Relaxed point defects in TbSc2Sb3Ni3 (I-4m2)

Each is one defect in a periodic cell, named by the atoms that it adds and removes. Nearby atoms may have rearranged, and its site needn't be the most stable one. Unless it was free, the lattice is the bulk crystal's, which may come from another functional.

One interstitial H atom (HNi6Sb6Sc4Tb2, net moment 0.9 μB), relaxed in r2SCAN with the lattice free:
19
Lattice="4.4165 4.3338 -0.1118 4.4178 -4.3349 -0.1118 -10.8086 10.8374 -9.0903" pbc="T T T"
Sb -4.22 12.931 -9.213
Tb -6.219 6.624 -9.1
Tb -6.217 10.567 -9.116
H -5.443 8.593 -8.065
Ni -2.067 8.6 -7.658
Ni -6.762 8.596 -7.276
Sb -2.201 6.463 -6.086
Sc -4.391 8.603 -6.126
Sc -0.01 8.596 -6.123
Sb -2.2 10.737 -6.055
Ni 0.053 2.12 -4.646
Ni 0.054 6.408 -4.634
Sc 2.304 2.103 -3.237
Sb 4.527 4.275 -3.231
Sc 2.311 6.425 -3.151
Sb 0.097 4.254 -3.141
Ni 2.355 -0.104 -1.694
Ni 2.358 4.295 -1.696
Sb 2.665 2.094 -0.374
